Relaxed structures from a DFT study of HN(CH3)2 adsorbed on Si-terminated C49-TiSi2(021) (axes a < c < b)

They can include metastable forms and reference structures, such as a clean host or a free molecule. Learned potentials proposed many of the starting structures, and made any amorphous part.

A slab (C2H7NSi60Ti30), relaxed in rev-vdW-DF2 with the first 50 atoms held:
100
Lattice="11.7086 0 0 -1.6479 11.592 0 0 0 25" pbc="T T F"
Si 1.822 2.099 6
Si 10.859 4.418 6
Si 8.188 6.736 6
Si 5.517 9.055 6
Si 2.845 11.373 6
Si 8.806 2.053 6.371
Si 6.135 4.371 6.371
Si 3.464 6.689 6.371
Si 0.793 9.008 6.371
Si 9.83 11.326 6.371
Ti 7.108 0.096 7.026
Ti 4.437 2.414 7.026
Ti 1.766 4.732 7.026
Ti -0.906 7.051 7.026
Ti 8.132 9.369 7.026
Ti 11.299 2.226 7.299
Ti 8.627 4.544 7.299
Ti 5.956 6.863 7.299
Ti 3.285 9.181 7.299
Ti 0.614 11.499 7.299
Si 9.6 0.269 7.954
Si 6.929 2.587 7.954
Si 4.258 4.906 7.954
Si 1.586 7.224 7.954
Si -1.085 9.543 7.954
Si 4.876 0.222 8.325
Si 2.205 2.541 8.325
Si -0.466 4.859 8.325
Si 8.571 7.177 8.325
Si 5.9 9.496 8.325
Si 0.732 0.844 9.162
Si 9.77 3.162 9.162
Si 7.098 5.481 9.162
Si 4.427 7.799 9.162
Si 1.756 10.117 9.162
Si 7.717 0.797 9.533
Si 5.045 3.115 9.533
Si 2.374 5.434 9.533
Si -0.297 7.752 9.533
Si 8.74 10.07 9.533
Ti 3.347 1.158 10.188
Ti 0.676 3.477 10.188
Ti 9.713 5.795 10.188
Ti 7.042 8.114 10.188
Ti 4.371 10.432 10.188
Ti 10.209 0.97 10.46
Ti 7.538 3.289 10.46
Ti 4.866 5.607 10.46
Ti 2.195 7.926 10.46
Ti -0.476 10.244 10.46
Si 5.843 1.337 11.132
Si 3.181 3.656 11.129
Si 0.496 5.968 11.14
Si 9.54 8.293 11.133
Si 6.867 10.609 11.132
Si 1.146 1.307 11.499
Si 10.155 3.612 11.49
Si 7.504 5.953 11.51
Si 4.846 8.281 11.514
Si 2.177 10.6 11.511
Si 8.698 1.932 12.321
Si 6.029 4.263 12.329
Si 3.379 6.585 12.314
Si 0.702 8.912 12.309
Si 9.736 11.203 12.32
Si 3.929 1.824 12.81
Si 1.284 4.135 12.83
Si 7.618 8.78 12.812
Si 4.953 11.104 12.803
Si 10.285 6.504 12.851
Ti 11.255 2.137 13.294
Ti 8.565 4.495 13.342
Ti 5.905 6.811 13.339
Ti 3.249 9.138 13.337
Ti 0.57 11.448 13.328
Ti 1.137 6.716 13.531
Ti 6.454 2.051 13.605
Ti 3.782 4.369 13.615
Ti 10.159 9.005 13.61
Ti 7.488 11.319 13.609
Si -0.643 4.614 14.223
Si 4.803 0.126 14.36
Si 2.128 2.408 14.361
Si 8.466 7.088 14.377
Si 5.818 9.413 14.362
Si 8.883 2.146 14.629
Si 6.215 4.47 14.647
Si 3.533 6.793 14.63
Si 0.89 9.12 14.617
Si 9.92 11.425 14.637
H 0.976 4.479 16.017
N -0.04 4.66 16.14
H 0.291 6.763 16.214
H 11.337 2.603 16.537
C -0.221 5.982 16.795
H 10.416 6.221 16.822
C 11.115 3.576 16.994
H 10.027 3.705 17.067
H 0.191 5.953 17.815
H -0.14 3.633 17.995

A slab (C2H7NSi60Ti30), relaxed in rev-vdW-DF2 with the first 50 atoms held:
100
Lattice="11.7086 0 0 -1.6479 11.592 0 0 0 25" pbc="T T F"
Si 1.822 2.099 6
Si 10.859 4.418 6
Si 8.188 6.736 6
Si 5.517 9.055 6
Si 2.845 11.373 6
Si 8.806 2.053 6.371
Si 6.135 4.371 6.371
Si 3.464 6.689 6.371
Si 0.793 9.008 6.371
Si 9.83 11.326 6.371
Ti 7.108 0.096 7.026
Ti 4.437 2.414 7.026
Ti 1.766 4.732 7.026
Ti -0.906 7.051 7.026
Ti 8.132 9.369 7.026
Ti 11.299 2.226 7.299
Ti 8.627 4.544 7.299
Ti 5.956 6.863 7.299
Ti 3.285 9.181 7.299
Ti 0.614 11.499 7.299
Si 9.6 0.269 7.954
Si 6.929 2.587 7.954
Si 4.258 4.906 7.954
Si 1.586 7.224 7.954
Si -1.085 9.543 7.954
Si 4.876 0.222 8.325
Si 2.205 2.541 8.325
Si -0.466 4.859 8.325
Si 8.571 7.177 8.325
Si 5.9 9.496 8.325
Si 0.732 0.844 9.162
Si 9.77 3.162 9.162
Si 7.098 5.481 9.162
Si 4.427 7.799 9.162
Si 1.756 10.117 9.162
Si 7.717 0.797 9.533
Si 5.045 3.115 9.533
Si 2.374 5.434 9.533
Si -0.297 7.752 9.533
Si 8.74 10.07 9.533
Ti 3.347 1.158 10.188
Ti 0.676 3.477 10.188
Ti 9.713 5.795 10.188
Ti 7.042 8.114 10.188
Ti 4.371 10.432 10.188
Ti 10.209 0.97 10.46
Ti 7.538 3.289 10.46
Ti 4.866 5.607 10.46
Ti 2.195 7.926 10.46
Ti -0.476 10.244 10.46
Si 5.846 1.339 11.135
Si 3.171 3.655 11.138
Si 0.501 5.972 11.139
Si 9.537 8.293 11.136
Si 6.869 10.614 11.138
Si 1.146 1.321 11.517
Si 10.181 3.635 11.513
Si 7.512 5.959 11.515
Si 4.842 8.277 11.515
Si 2.171 10.597 11.515
Si 8.707 1.937 12.299
Si 6.041 4.263 12.329
Si 3.369 6.582 12.328
Si 0.701 8.9 12.328
Si 9.734 11.216 12.325
Si 3.926 1.825 12.823
Si 1.247 4.138 12.82
Si 10.285 6.461 12.808
Si 7.619 8.781 12.824
Si 4.948 11.098 12.814
Ti 11.242 2.168 13.326
Ti 8.58 4.484 13.323
Ti 5.907 6.811 13.339
Ti 3.237 9.127 13.334
Ti 0.567 11.443 13.34
Ti 6.491 2.043 13.603
Ti 3.789 4.365 13.613
Ti 1.113 6.68 13.615
Ti 10.155 8.999 13.611
Ti 7.477 11.351 13.618
Si 4.804 0.137 14.371
Si 2.116 2.438 14.366
Si -0.575 4.758 14.357
Si 8.484 7.073 14.366
Si 5.823 9.413 14.372
Si 6.225 4.467 14.643
Si 3.54 6.786 14.642
Si 0.877 9.096 14.643
Si 9.914 11.415 14.638
Si 8.875 2.128 14.698
H 9.02 3.687 16.623
N 9.067 2.659 16.677
H 11.181 2.71 16.717
H 6.978 2.512 16.984
H 10.443 1.176 17.264
C 10.356 2.27 17.293
H 7.914 1.054 17.407
C 7.905 2.151 17.447
H 10.401 2.619 18.336
H 7.962 2.49 18.492

A slab (C2H7NSi60Ti30), relaxed in rev-vdW-DF2 with the first 50 atoms held:
100
Lattice="11.7086 0 0 -1.6479 11.592 0 0 0 25" pbc="T T F"
Si 1.822 2.099 6
Si 10.859 4.418 6
Si 8.188 6.736 6
Si 5.517 9.055 6
Si 2.845 11.373 6
Si 8.806 2.053 6.371
Si 6.135 4.371 6.371
Si 3.464 6.689 6.371
Si 0.793 9.008 6.371
Si 9.83 11.326 6.371
Ti 7.108 0.096 7.026
Ti 4.437 2.414 7.026
Ti 1.766 4.732 7.026
Ti -0.906 7.051 7.026
Ti 8.132 9.369 7.026
Ti 11.299 2.226 7.299
Ti 8.627 4.544 7.299
Ti 5.956 6.863 7.299
Ti 3.285 9.181 7.299
Ti 0.614 11.499 7.299
Si 9.6 0.269 7.954
Si 6.929 2.587 7.954
Si 4.258 4.906 7.954
Si 1.586 7.224 7.954
Si -1.085 9.543 7.954
Si 4.876 0.222 8.325
Si 2.205 2.541 8.325
Si -0.466 4.859 8.325
Si 8.571 7.177 8.325
Si 5.9 9.496 8.325
Si 0.732 0.844 9.162
Si 9.77 3.162 9.162
Si 7.098 5.481 9.162
Si 4.427 7.799 9.162
Si 1.756 10.117 9.162
Si 7.717 0.797 9.533
Si 5.045 3.115 9.533
Si 2.374 5.434 9.533
Si -0.297 7.752 9.533
Si 8.74 10.07 9.533
Ti 3.347 1.158 10.188
Ti 0.676 3.477 10.188
Ti 9.713 5.795 10.188
Ti 7.042 8.114 10.188
Ti 4.371 10.432 10.188
Ti 10.209 0.97 10.46
Ti 7.538 3.289 10.46
Ti 4.866 5.607 10.46
Ti 2.195 7.926 10.46
Ti -0.476 10.244 10.46
Si 5.843 1.338 11.133
Si 3.178 3.657 11.131
Si 9.54 8.298 11.129
Si 6.866 10.612 11.13
Si 0.494 5.963 11.154
Si 1.148 1.313 11.505
Si 10.165 3.615 11.488
Si 7.506 5.957 11.504
Si 4.844 8.283 11.511
Si 2.176 10.598 11.513
Si 8.71 1.94 12.332
Si 6.036 4.263 12.324
Si 3.378 6.586 12.313
Si 0.703 8.909 12.317
Si 9.738 11.213 12.325
Si 3.932 1.824 12.809
Si 10.276 6.515 12.835
Si 7.616 8.793 12.796
Si 4.954 11.105 12.803
Si 1.294 4.135 12.851
Ti 11.26 2.159 13.313
Ti 8.572 4.498 13.315
Ti 5.914 6.815 13.329
Ti 3.249 9.138 13.34
Ti 0.572 11.445 13.334
Ti 6.465 2.05 13.606
Ti 3.798 4.367 13.607
Ti 1.134 6.708 13.562
Ti 10.154 9.012 13.613
Ti 7.486 11.322 13.603
Si -0.628 4.686 14.244
Si 4.806 0.132 14.363
Si 2.135 2.41 14.37
Si 8.45 7.108 14.354
Si 5.82 9.413 14.36
Si 8.906 2.154 14.645
Si 6.23 4.472 14.641
Si 3.555 6.795 14.622
Si 0.885 9.102 14.631
Si 9.917 11.435 14.643
N -0.482 4.542 16.262
H 1.633 4.643 16.339
H -0.456 3.513 16.358
H 9.13 4.564 16.586
H 0.779 6.187 16.662
C 0.768 5.101 16.836
H 9.953 6.133 16.817
C 10.03 5.05 16.984
H 0.804 4.901 17.918
H 10.131 4.839 18.058

A slab (C2H7NSi60Ti30), relaxed in rev-vdW-DF2 with the first 50 atoms held:
100
Lattice="11.7086 0 0 -1.6479 11.592 0 0 0 25" pbc="T T F"
Si 1.822 2.099 6
Si 10.859 4.418 6
Si 8.188 6.736 6
Si 5.517 9.055 6
Si 2.845 11.373 6
Si 8.806 2.053 6.371
Si 6.135 4.371 6.371
Si 3.464 6.689 6.371
Si 0.793 9.008 6.371
Si 9.83 11.326 6.371
Ti 7.108 0.096 7.026
Ti 4.437 2.414 7.026
Ti 1.766 4.732 7.026
Ti -0.906 7.051 7.026
Ti 8.132 9.369 7.026
Ti 11.299 2.226 7.299
Ti 8.627 4.544 7.299
Ti 5.956 6.863 7.299
Ti 3.285 9.181 7.299
Ti 0.614 11.499 7.299
Si 9.6 0.269 7.954
Si 6.929 2.587 7.954
Si 4.258 4.906 7.954
Si 1.586 7.224 7.954
Si -1.085 9.543 7.954
Si 4.876 0.222 8.325
Si 2.205 2.541 8.325
Si -0.466 4.859 8.325
Si 8.571 7.177 8.325
Si 5.9 9.496 8.325
Si 0.732 0.844 9.162
Si 9.77 3.162 9.162
Si 7.098 5.481 9.162
Si 4.427 7.799 9.162
Si 1.756 10.117 9.162
Si 7.717 0.797 9.533
Si 5.045 3.115 9.533
Si 2.374 5.434 9.533
Si -0.297 7.752 9.533
Si 8.74 10.07 9.533
Ti 3.347 1.158 10.188
Ti 0.676 3.477 10.188
Ti 9.713 5.795 10.188
Ti 7.042 8.114 10.188
Ti 4.371 10.432 10.188
Ti 10.209 0.97 10.46
Ti 7.538 3.289 10.46
Ti 4.866 5.607 10.46
Ti 2.195 7.926 10.46
Ti -0.476 10.244 10.46
Si 5.843 1.337 11.138
Si 3.172 3.654 11.139
Si 0.499 5.975 11.136
Si 9.541 8.295 11.138
Si 6.869 10.613 11.135
Si 1.144 1.317 11.513
Si 10.183 3.64 11.515
Si 7.513 5.958 11.515
Si 4.842 8.278 11.515
Si 2.17 10.594 11.517
Si 8.712 1.944 12.329
Si 6.04 4.264 12.327
Si 3.372 6.581 12.328
Si 0.697 8.898 12.325
Si 9.731 11.21 12.3
Si 3.918 1.819 12.82
Si 1.248 4.142 12.808
Si 10.29 6.462 12.824
Si 7.619 8.78 12.814
Si 4.949 11.098 12.823
Ti 11.252 2.166 13.323
Ti 8.578 4.493 13.339
Ti 5.908 6.808 13.334
Ti 3.239 9.125 13.34
Ti 0.557 11.442 13.326
Ti 6.46 2.046 13.613
Ti 3.784 4.362 13.616
Ti 1.117 6.681 13.611
Ti 10.148 9.033 13.618
Ti 7.514 11.316 13.603
Si 4.787 0.12 14.366
Si 2.096 2.439 14.358
Si -0.553 4.754 14.366
Si 8.494 7.095 14.371
Si 5.827 9.411 14.371
Si 8.896 2.148 14.643
Si 6.212 4.467 14.642
Si 3.548 6.778 14.643
Si 0.876 9.096 14.637
Si 9.898 11.401 14.699
H -0.001 1.367 16.623
N 0.035 0.337 16.677
H 2.15 0.365 16.712
H 9.654 0.215 16.989
H -0.252 10.434 17.268
C -0.326 11.529 17.293
H 8.926 10.337 17.407
C 8.931 11.434 17.449
H 1.372 0.29 18.334
H 10.642 0.178 18.495

A slab (C2H7NSi60Ti30), relaxed in rev-vdW-DF2 with the first 50 atoms held:
100
Lattice="11.7086 0 0 -1.6479 11.592 0 0 0 25" pbc="T T F"
Si 1.822 2.099 6
Si 10.859 4.418 6
Si 8.188 6.736 6
Si 5.517 9.055 6
Si 2.845 11.373 6
Si 8.806 2.053 6.371
Si 6.135 4.371 6.371
Si 3.464 6.689 6.371
Si 0.793 9.008 6.371
Si 9.83 11.326 6.371
Ti 7.108 0.096 7.026
Ti 4.437 2.414 7.026
Ti 1.766 4.732 7.026
Ti -0.906 7.051 7.026
Ti 8.132 9.369 7.026
Ti 11.299 2.226 7.299
Ti 8.627 4.544 7.299
Ti 5.956 6.863 7.299
Ti 3.285 9.181 7.299
Ti 0.614 11.499 7.299
Si 9.6 0.269 7.954
Si 6.929 2.587 7.954
Si 4.258 4.906 7.954
Si 1.586 7.224 7.954
Si -1.085 9.543 7.954
Si 4.876 0.222 8.325
Si 2.205 2.541 8.325
Si -0.466 4.859 8.325
Si 8.571 7.177 8.325
Si 5.9 9.496 8.325
Si 0.732 0.844 9.162
Si 9.77 3.162 9.162
Si 7.098 5.481 9.162
Si 4.427 7.799 9.162
Si 1.756 10.117 9.162
Si 7.717 0.797 9.533
Si 5.045 3.115 9.533
Si 2.374 5.434 9.533
Si -0.297 7.752 9.533
Si 8.74 10.07 9.533
Ti 3.347 1.158 10.188
Ti 0.676 3.477 10.188
Ti 9.713 5.795 10.188
Ti 7.042 8.114 10.188
Ti 4.371 10.432 10.188
Ti 10.209 0.97 10.46
Ti 7.538 3.289 10.46
Ti 4.866 5.607 10.46
Ti 2.195 7.926 10.46
Ti -0.476 10.244 10.46
Si 5.845 1.343 11.129
Si 3.171 3.657 11.13
Si 0.5 5.975 11.133
Si 9.544 8.294 11.131
Si 6.86 10.6 11.154
Si 1.149 1.328 11.511
Si 10.19 3.643 11.513
Si 7.514 5.95 11.505
Si 4.822 8.252 11.488
Si 2.163 10.593 11.504
Si 8.716 1.953 12.317
Si 6.043 4.258 12.325
Si 3.367 6.577 12.331
Si 0.694 8.899 12.325
Si 9.744 11.223 12.313
Si 3.921 1.837 12.796
Si 1.259 4.15 12.803
Si 10.297 6.461 12.81
Si 4.933 11.152 12.835
Si 7.66 8.772 12.851
Ti 11.263 2.183 13.34
Ti 8.585 4.49 13.335
Ti 5.917 6.795 13.313
Ti 3.23 9.135 13.316
Ti 0.571 11.451 13.329
Ti 6.459 2.057 13.613
Ti 3.791 4.367 13.603
Ti 1.122 6.687 13.606
Ti 10.164 9.004 13.607
Ti 7.5 11.345 13.562
Si 5.739 9.322 14.243
Si 4.756 0.152 14.355
Si 2.126 2.457 14.36
Si -0.537 4.768 14.363
Si 8.5 7.047 14.371
Si 8.899 2.147 14.631
Si 6.222 4.48 14.643
Si 3.563 6.789 14.644
Si 0.887 9.109 14.641
Si 9.922 11.432 14.622
N 5.891 9.179 16.262
H 8.003 9.321 16.342
H 5.94 8.151 16.358
H 3.795 9.157 16.587
H 7.12 10.85 16.653
C 7.129 9.766 16.834
H 4.584 10.743 16.817
C 4.685 9.662 16.984
H 7.168 9.574 17.918
H 4.79 9.454 18.059
